Relaxed point defects in SiC (R3m)

Each is one defect in a periodic cell, named by the atoms that it adds and removes. Nearby atoms may have rearranged, and its site needn't be the most stable one. Unless it was free, the lattice is the bulk crystal's, which may come from another functional.

Fe in place of one Si atom (C72FeSi71, charge +2, atomic moments summing to 2.2 μB), relaxed in HSE06:
144
Lattice="-4.6186 -7.9996 0 4.6186 -7.9996 0 1.5395 0.8888 20.1373" pbc="T T T"
C 1.535 -13.33 1.859
C -0.004 -10.666 1.858
C 3.074 -10.666 1.857
C -1.541 -8.001 1.859
C 1.535 -8 1.857
C 4.611 -8.001 1.86
C -0.004 -5.333 1.863
C 3.074 -5.333 1.864
C 1.535 -2.667 1.864
Si -0.009 -12.444 2.499
Si -1.548 -9.779 2.498
Si 1.531 -9.778 2.495
Si -3.088 -7.111 2.494
Si -0.007 -7.11 2.497
Si 3.069 -7.111 2.498
Si -1.547 -4.444 2.498
Si 1.531 -4.445 2.501
Si -0.009 -1.779 2.498
C -0.015 -12.445 4.386
C -1.555 -9.778 4.385
C 1.523 -9.779 4.381
C -3.095 -7.112 4.382
C -0.016 -7.112 4.384
C 3.063 -7.112 4.384
C -1.556 -4.445 4.384
C 1.524 -4.445 4.387
C -0.016 -1.779 4.384
Si 1.529 -13.334 5.007
Si -0.011 -10.667 5.008
Si 3.067 -10.667 5.006
Si -1.551 -8 5.007
Si 1.528 -8.002 5.007
Si 4.606 -8.001 5.007
Si -0.012 -5.334 5.008
Si 3.067 -5.334 5.009
Si 1.528 -2.667 5.008
C 1.531 -13.335 6.899
C -0.01 -10.668 6.898
C 3.07 -10.668 6.895
C -1.549 -8 6.898
C 1.53 -8 6.896
C 4.61 -8 6.896
C -0.009 -5.334 6.898
C 3.07 -5.333 6.898
C 1.531 -2.668 6.898
Si -0.005 -14.223 7.515
Si -1.545 -11.556 7.518
Si 1.535 -11.556 7.514
Si -3.085 -8.889 7.514
Si -0.005 -8.889 7.514
Si 3.073 -8.889 7.511
Si -1.544 -6.222 7.516
Si 1.534 -6.223 7.514
Si -0.006 -3.556 7.514
C -0.001 -14.222 9.412
C -1.542 -11.556 9.415
C 1.537 -11.559 9.412
C -3.08 -8.889 9.411
C -0.005 -8.888 9.412
C 3.076 -8.889 9.409
C -1.54 -6.222 9.423
C 1.537 -6.221 9.412
C -0.001 -3.557 9.411
Si 0 -12.444 10.028
Si -1.539 -9.779 10.028
Si 1.537 -9.78 10.011
Si -3.079 -7.113 10.022
Si 0.007 -7.113 10.025
Si 3.08 -7.108 10.013
Si -1.536 -4.44 10.023
Si 1.542 -4.444 10.029
Si 0.003 -1.779 10.013
C 0.002 -12.445 11.93
C -1.538 -9.778 11.93
C 1.536 -9.781 11.915
C -3.072 -7.11 11.933
C 0.003 -7.11 11.941
C 3.083 -7.108 11.919
C -1.534 -4.446 11.937
C 1.542 -4.444 11.931
C 0.004 -1.778 11.92
Si 1.542 -13.328 12.543
Si 0 -10.67 12.542
Si 3.081 -10.652 12.5
Si -1.531 -8.006 12.547
Si 1.561 -8.012 12.501
Si 4.618 -8.003 12.498
Si 3.084 -5.329 12.544
Si 1.548 -2.668 12.544
Si 0.013 -5.33 12.553
C 1.556 -13.334 14.44
C -0.007 -10.672 14.441
C 3.071 -10.701 14.429
C -1.527 -7.994 14.441
C 1.519 -7.995 14.427
C 4.666 -7.97 14.43
C 0.007 -5.335 14.443
C 3.081 -5.328 14.443
C 1.545 -2.668 14.444
Si 1.499 -11.55 15.111
Si -0.01 -8.926 15.105
Fe 3.106 -8.885 15.072
Si -1.522 -6.221 15.093
Si 1.556 -6.192 15.097
Si 4.606 -6.176 15.114
Si 0.04 -3.569 15.098
Si 3.081 -3.557 15.086
Si 1.58 -0.921 15.108
C 1.544 -11.557 16.978
C 0.007 -8.893 16.975
C 3.095 -8.888 16.98
C -1.526 -6.221 16.975
C 1.552 -6.214 16.971
C 4.632 -6.211 16.98
C 0.02 -3.56 16.971
C 3.091 -3.555 16.972
C 1.563 -0.893 16.977
Si 1.553 -13.334 17.619
Si 0.001 -10.669 17.625
Si 3.09 -10.713 17.602
Si -1.529 -7.995 17.618
Si 1.509 -7.975 17.6
Si 4.67 -7.976 17.604
Si 0.006 -5.335 17.616
Si 3.085 -5.325 17.623
Si 1.553 -2.671 17.622
C 1.545 -13.332 19.488
C 0.004 -10.667 19.491
C 3.084 -10.66 19.474
C -1.533 -8 19.487
C 1.551 -8.003 19.473
C 4.62 -8.002 19.476
C 0.006 -5.332 19.485
C 3.084 -5.332 19.49
C 1.546 -2.667 19.49
Si 0.001 -12.444 20.129
Si -1.539 -9.777 20.129
Si 1.538 -9.779 20.12
Si -3.073 -7.108 20.124
Si -0.003 -7.108 20.123
Si 3.08 -7.108 20.12
Si -1.538 -4.449 20.123
Si 1.54 -4.444 20.128
Si 0.003 -1.779 20.119

Fe in place of one Si atom (C72FeSi71, charge +1, atomic moments summing to 1.2 μB), loosely relaxed in HSE06:
144
Lattice="-4.6186 -7.9996 0 4.6186 -7.9996 0 1.5395 0.8888 20.1373" pbc="T T T"
C 1.534 -13.33 1.854
C -0.005 -10.665 1.854
C 3.072 -10.665 1.857
C -1.543 -8 1.854
C 1.533 -8 1.856
C 4.61 -8 1.855
C -0.006 -5.332 1.86
C 3.073 -5.332 1.86
C 1.533 -2.666 1.859
Si -0.01 -12.443 2.494
Si -1.55 -9.777 2.493
Si 1.529 -9.777 2.495
Si -3.089 -7.11 2.489
Si -0.01 -7.111 2.494
Si 3.068 -7.111 2.494
Si -1.55 -4.443 2.494
Si 1.529 -4.444 2.496
Si -0.01 -1.777 2.495
C -0.018 -12.445 4.383
C -1.558 -9.778 4.383
C 1.521 -9.779 4.385
C -3.098 -7.111 4.378
C -0.018 -7.111 4.383
C 3.06 -7.111 4.384
C -1.558 -4.445 4.383
C 1.521 -4.445 4.385
C -0.019 -1.778 4.384
Si 1.525 -13.334 5.007
Si -0.015 -10.667 5.009
Si 3.065 -10.667 5.01
Si -1.554 -8 5.006
Si 1.525 -8 5.009
Si 4.605 -7.999 5.007
Si -0.015 -5.334 5.009
Si 3.065 -5.333 5.009
Si 1.526 -2.667 5.009
C 1.527 -13.334 6.896
C -0.013 -10.666 6.898
C 3.064 -10.667 6.898
C -1.554 -7.999 6.895
C 1.525 -8 6.897
C 4.605 -8 6.895
C -0.015 -5.334 6.898
C 3.066 -5.334 6.898
C 1.526 -2.667 6.897
Si -0.009 -14.222 7.518
Si -1.549 -11.555 7.519
Si 1.53 -11.557 7.519
Si -3.089 -8.888 7.517
Si -0.012 -8.888 7.518
Si 3.07 -8.888 7.517
Si -1.55 -6.223 7.521
Si 1.529 -6.222 7.518
Si -0.01 -3.556 7.518
C -0.006 -14.223 9.412
C -1.545 -11.556 9.412
C 1.535 -11.557 9.412
C -3.085 -8.888 9.41
C -0.008 -8.888 9.41
C 3.073 -8.889 9.411
C -1.545 -6.222 9.419
C 1.534 -6.221 9.411
C -0.006 -3.556 9.411
Si -0.002 -12.444 10.03
Si -1.543 -9.778 10.03
Si 1.533 -9.778 10.021
Si -3.082 -7.112 10.03
Si 0 -7.111 10.03
Si 3.076 -7.11 10.024
Si -1.54 -4.443 10.032
Si 1.537 -4.443 10.031
Si -0.001 -1.778 10.024
C 0 -12.445 11.926
C -1.541 -9.777 11.925
C 1.534 -9.782 11.914
C -3.078 -7.112 11.933
C 0.001 -7.11 11.932
C 3.08 -7.109 11.921
C -1.538 -4.444 11.933
C 1.54 -4.444 11.926
C 0 -1.777 11.922
Si 1.541 -13.33 12.547
Si -0.001 -10.668 12.544
Si 3.078 -10.654 12.521
Si -1.534 -8.003 12.548
Si 1.553 -8.01 12.519
Si 4.614 -8.003 12.524
Si 0.007 -5.331 12.549
Si 3.083 -5.33 12.545
Si 1.545 -2.667 12.544
C 1.554 -13.33 14.439
C -0.01 -10.671 14.438
C 3.062 -10.673 14.431
C -1.526 -7.997 14.439
C 1.539 -8.014 14.425
C 4.648 -7.98 14.447
C 0.006 -5.333 14.437
C 3.079 -5.331 14.439
C 1.543 -2.666 14.438
Si 1.512 -11.546 15.097
Si 0.003 -8.914 15.091
Fe 3.108 -8.882 15.061
Si -1.524 -6.221 15.081
Si 1.554 -6.21 15.083
Si 4.613 -6.186 15.098
Si 0.025 -3.558 15.083
Si 3.08 -3.557 15.076
Si 1.571 -0.909 15.093
C 1.547 -11.554 16.973
C 0.01 -8.889 16.969
C 3.101 -8.886 16.964
C -1.526 -6.22 16.967
C 1.551 -6.216 16.964
C 4.633 -6.209 16.974
C 0.017 -3.556 16.963
C 3.092 -3.554 16.965
C 1.562 -0.89 16.97
Si 1.553 -13.331 17.606
Si 0.004 -10.665 17.608
Si 3.091 -10.689 17.59
Si -1.529 -7.996 17.604
Si 1.532 -7.985 17.586
Si 4.654 -7.983 17.593
Si 0.007 -5.332 17.599
Si 3.085 -5.327 17.607
Si 1.552 -2.668 17.605
C 1.544 -13.33 19.482
C 0.003 -10.665 19.483
C 3.085 -10.659 19.472
C -1.534 -7.999 19.481
C 1.549 -8 19.469
C 4.619 -8.001 19.473
C 0.007 -5.331 19.477
C 3.083 -5.33 19.482
C 1.545 -2.666 19.481
Si -0.001 -12.443 20.119
Si -1.54 -9.776 20.118
Si 1.538 -9.776 20.11
Si -3.078 -7.109 20.113
Si -0.001 -7.108 20.111
Si 3.079 -7.107 20.112
Si -1.538 -4.444 20.112
Si 1.539 -4.443 20.118
Si 0.002 -1.778 20.114

Fe in place of one Si atom (C72FeSi71, atomic moments summing to 3.6 μB), loosely relaxed in HSE06:
144
Lattice="-4.6186 -7.9996 0 4.6186 -7.9996 0 1.5395 0.8888 20.1373" pbc="T T T"
C 1.531 -13.339 1.865
C -0.009 -10.667 1.864
C 3.073 -10.668 1.863
C -1.55 -8 1.869
C 1.531 -8.001 1.864
C 4.612 -8.001 1.866
C -0.008 -5.336 1.861
C 3.071 -5.335 1.859
C 1.533 -2.668 1.863
Si -0.011 -12.446 2.491
Si -1.551 -9.779 2.497
Si 1.528 -9.78 2.494
Si -3.092 -7.113 2.5
Si -0.012 -7.113 2.495
Si 3.068 -7.113 2.493
Si -1.552 -4.446 2.491
Si 1.528 -4.447 2.491
Si -0.011 -1.779 2.494
C -0.018 -12.445 4.382
C -1.557 -9.78 4.388
C 1.521 -9.779 4.386
C -3.097 -7.113 4.389
C -0.018 -7.113 4.386
C 3.061 -7.112 4.384
C -1.557 -4.446 4.382
C 1.522 -4.446 4.383
C -0.017 -1.78 4.385
Si 1.526 -13.333 5.006
Si -0.013 -10.669 5.01
Si 3.066 -10.668 5.008
Si -1.553 -8.001 5.01
Si 1.526 -8.001 5.01
Si 4.605 -8.001 5.01
Si -0.013 -5.333 5.007
Si 3.066 -5.334 5.008
Si 1.526 -2.669 5.01
C 1.528 -13.332 6.891
C -0.01 -10.666 6.897
C 3.068 -10.666 6.895
C -1.548 -8.001 6.896
C 1.528 -8 6.898
C 4.608 -7.999 6.896
C -0.009 -5.334 6.892
C 3.069 -5.333 6.894
C 1.53 -2.667 6.897
Si -0.006 -14.22 7.521
Si -1.545 -11.556 7.525
Si 1.533 -11.556 7.523
Si -3.085 -8.888 7.522
Si -0.006 -8.889 7.526
Si 3.073 -8.888 7.523
Si -1.547 -6.22 7.514
Si 1.534 -6.22 7.522
Si -0.006 -3.556 7.52
C -0.002 -14.219 9.408
C -1.541 -11.554 9.414
C 1.537 -11.553 9.41
C -3.078 -8.888 9.409
C -0.001 -8.887 9.413
C 3.077 -8.887 9.411
C -1.54 -6.222 9.396
C 1.536 -6.221 9.409
C 0 -3.557 9.406
Si 0.003 -12.442 10.038
Si -1.536 -9.776 10.041
Si 1.542 -9.775 10.04
Si -3.073 -7.106 10.025
Si -0.001 -7.106 10.034
Si 3.08 -7.107 10.034
Si -1.537 -4.447 10.026
Si 1.541 -4.444 10.039
Si 0.005 -1.779 10.028
C 0.005 -12.441 11.929
C -1.532 -9.775 11.93
C 1.547 -9.773 11.928
C -3.066 -7.105 11.91
C -0.001 -7.106 11.915
C 3.083 -7.107 11.92
C -1.534 -4.452 11.91
C 1.545 -4.444 11.928
C 0.011 -1.778 11.915
Si 1.55 -13.33 12.544
Si 3.094 -10.669 12.532
Si 4.631 -7.996 12.517
Si 0.014 -10.662 12.558
Si -1.528 -7.996 12.553
Si 1.545 -7.99 12.554
Si 0.007 -5.333 12.556
Si 3.089 -5.332 12.556
Si 1.551 -2.667 12.553
C 1.553 -13.336 14.439
C 0.013 -10.659 14.447
C 3.12 -10.744 14.401
C -1.53 -7.997 14.443
C 4.708 -7.968 14.388
C 1.489 -7.945 14.412
C 0.011 -5.334 14.443
C 3.081 -5.326 14.446
C 1.554 -2.674 14.442
Si 1.548 -11.539 15.094
Si 0.02 -8.88 15.087
Fe 3.098 -8.888 15.083
Si -1.519 -6.222 15.081
Si 1.539 -6.223 15.079
Si 4.607 -6.207 15.093
Si 0.022 -3.572 15.079
Si 3.096 -3.552 15.081
Si 1.57 -0.909 15.086
C 1.555 -11.557 16.977
C 0.011 -8.886 16.978
C -1.529 -6.223 16.972
C 1.549 -6.222 16.974
C 4.628 -6.227 16.975
C 0.013 -3.561 16.97
C 3.094 -3.556 16.973
C 1.551 -0.889 16.973
C 3.083 -8.892 17.06
Si 1.547 -13.335 17.601
Si 0.009 -10.665 17.602
Si 3.092 -10.667 17.609
Si -1.532 -7.999 17.602
Si 1.547 -7.998 17.612
Si 4.625 -8.006 17.612
Si 0.008 -5.335 17.601
Si 3.082 -5.335 17.602
Si 1.544 -2.67 17.598
C 1.543 -13.336 19.487
C 0.002 -10.666 19.487
C 3.082 -10.677 19.496
C -1.538 -8.001 19.489
C 1.532 -7.996 19.501
C 4.626 -7.999 19.498
C 0 -5.336 19.487
C 3.08 -5.335 19.487
C 1.543 -2.668 19.483
Si 1.54 -9.779 20.115
Si -0.006 -7.11 20.122
Si 3.075 -7.114 20.116
Si -1.542 -4.448 20.119
Si 1.535 -4.445 20.113
Si 4.616 -4.446 20.111
Si -0.003 -1.782 20.115
Si 3.075 -1.779 20.115
Si 1.539 0.888 20.119

Fe in place of one Si atom (C72FeSi71, charge -2, atomic moments summing to 3.8 μB), loosely relaxed in HSE06:
144
Lattice="-4.6186 -7.9996 0 4.6186 -7.9996 0 1.5395 0.8888 20.1373" pbc="T T T"
C 1.532 -13.336 1.869
C -0.008 -10.666 1.863
C 3.073 -10.666 1.864
C -1.552 -7.996 1.871
C 1.532 -7.998 1.864
C 4.614 -7.997 1.87
C -0.007 -5.333 1.86
C 3.072 -5.333 1.86
C 1.532 -2.666 1.86
Si -0.012 -12.443 2.489
Si -1.552 -9.776 2.49
Si 1.527 -9.776 2.49
Si -3.092 -7.109 2.501
Si -0.013 -7.11 2.49
Si 3.067 -7.11 2.491
Si -1.552 -4.444 2.489
Si 1.528 -4.443 2.487
Si -0.012 -1.776 2.491
C -0.023 -12.442 4.382
C -1.561 -9.777 4.382
C 1.518 -9.776 4.384
C -3.101 -7.11 4.39
C -0.022 -7.109 4.383
C 3.057 -7.109 4.385
C -1.561 -4.443 4.382
C 1.519 -4.443 4.38
C -0.021 -1.777 4.384
Si 1.521 -13.331 5.011
Si -0.018 -10.666 5.012
Si 3.062 -10.666 5.013
Si -1.557 -8 5.012
Si 1.522 -7.998 5.013
Si 4.601 -7.999 5.015
Si -0.016 -5.331 5.01
Si 3.062 -5.331 5.012
Si 1.523 -2.666 5.013
C 1.523 -13.33 6.889
C -0.016 -10.665 6.894
C 3.064 -10.664 6.895
C -1.554 -8 6.89
C 1.525 -7.998 6.895
C 4.603 -7.998 6.895
C -0.013 -5.331 6.888
C 3.064 -5.331 6.893
C 1.524 -2.665 6.894
Si -0.011 -14.219 7.531
Si -1.551 -11.554 7.534
Si 1.528 -11.553 7.533
Si -3.09 -8.887 7.532
Si -0.011 -8.887 7.533
Si 3.067 -8.887 7.536
Si -1.549 -6.22 7.521
Si 1.528 -6.22 7.532
Si -0.011 -3.555 7.532
C -0.007 -14.22 9.406
C -1.546 -11.554 9.413
C 1.532 -11.553 9.406
C -3.085 -8.887 9.407
C -0.006 -8.889 9.407
C 3.072 -8.888 9.412
C -1.544 -6.221 9.385
C 1.534 -6.221 9.407
C -0.007 -3.556 9.407
Si -3.074 -7.104 10.042
Si -0.009 -7.108 10.04
Si -1.545 -4.452 10.04
Si 0 -12.444 10.055
Si -1.54 -9.774 10.055
Si 1.536 -9.778 10.056
Si 3.078 -7.109 10.056
Si 1.536 -4.445 10.054
Si 0.001 -1.778 10.055
C 0.002 -12.444 11.931
C -1.535 -9.778 11.931
C 1.545 -9.779 11.927
C -3.072 -7.106 11.904
C -0.001 -7.109 11.903
C 3.086 -7.112 11.925
C -1.54 -4.45 11.904
C 1.543 -4.446 11.931
C 0.01 -1.781 11.921
Si 1.552 -13.336 12.558
Si 0.013 -10.664 12.569
Si 3.094 -10.67 12.579
Si -1.533 -7.995 12.563
Si 1.546 -7.997 12.581
Si 4.633 -8.003 12.577
Si 0.003 -5.336 12.567
Si 3.087 -5.341 12.569
Si 1.543 -2.666 12.568
C 1.551 -13.331 14.448
C 3.105 -10.792 14.398
C -1.524 -8.009 14.45
C 1.442 -7.934 14.405
C 4.744 -7.949 14.394
C 0.016 -10.667 14.453
C 0.02 -5.333 14.451
C 3.092 -5.339 14.453
C 1.555 -2.671 14.45
Fe 3.096 -8.888 15.046
Si 1.58 -11.556 15.064
Si 0.03 -8.869 15.067
Si -1.517 -6.226 15.066
Si 1.541 -6.244 15.064
Si 4.647 -6.241 15.061
Si 0 -3.563 15.058
Si 3.099 -3.56 15.069
Si 1.553 -0.877 15.058
C 1.563 -11.558 16.973
C 0.021 -8.888 16.977
C -1.519 -6.225 16.974
C 1.558 -6.226 16.976
C 4.642 -6.227 16.971
C 0.019 -3.559 16.971
C 3.101 -3.558 16.973
C 1.56 -0.89 16.971
C 3.096 -8.89 17.107
Si 1.554 -13.334 17.583
Si 0.021 -10.665 17.58
Si 3.094 -10.654 17.594
Si -1.524 -8.004 17.584
Si 1.566 -8.009 17.596
Si 4.621 -8.008 17.594
Si 0.018 -5.334 17.584
Si 3.094 -5.342 17.578
Si 1.55 -2.667 17.576
C 1.548 -13.335 19.488
C 0.007 -10.666 19.485
C 3.087 -10.682 19.504
C -1.535 -7.997 19.489
C 1.53 -7.99 19.507
C 4.638 -7.994 19.503
C 0.004 -5.334 19.488
C 3.086 -5.334 19.484
C 1.546 -2.667 19.482
Si 0.002 -12.445 20.1
Si -1.539 -9.777 20.1
Si 1.544 -9.775 20.103
Si -3.076 -7.11 20.112
Si -0.002 -7.109 20.113
Si 3.08 -7.114 20.103
Si -1.538 -4.447 20.112
Si 1.54 -4.445 20.1
Si 0 -1.777 20.103
